Relaxed point defects in Cs2ZnO2 (Ibam)

Each is one defect in a periodic cell, named by the atoms that it adds and removes. Nearby atoms may have rearranged, and its site needn't be the most stable one. Unless it was free, the lattice is the bulk crystal's, which may come from another functional.

One interstitial O atom (Cs8O9Zn4), relaxed in PBEsol with the lattice free:
21
Lattice="-3.6586 -5.4732 2.6994 3.9538 -5.6094 -2.5669 0.3064 -0.1284 10.9646" pbc="T T T"
Zn 3.534 -5.148 -1.305
Cs 1.463 -7.015 0.38
O 3.196 -4.592 0.446
O -2.869 -4.346 2.622
Cs -1.695 -7.27 2.742
O 3.117 -6.792 2.897
Cs 1.788 -4.088 3.01
Cs -1.275 -4.051 5.072
Cs 1.581 -7.518 5.299
O -1.011 -6.848 5.518
O -2.474 -6.679 5.455
O 3.035 -4.709 5.548
Zn -3.353 -5.612 6.94
Zn 0.222 -0.271 6.896
Zn 3.892 -5.7 7.025
Cs 1.122 -4.009 7.78
O -2.187 -4.8 8.305
Cs -0.644 -7.213 8.385
O 2.742 -6.416 8.537
Cs -1.306 -3.827 11.014
O -2.578 -6.701 11.102
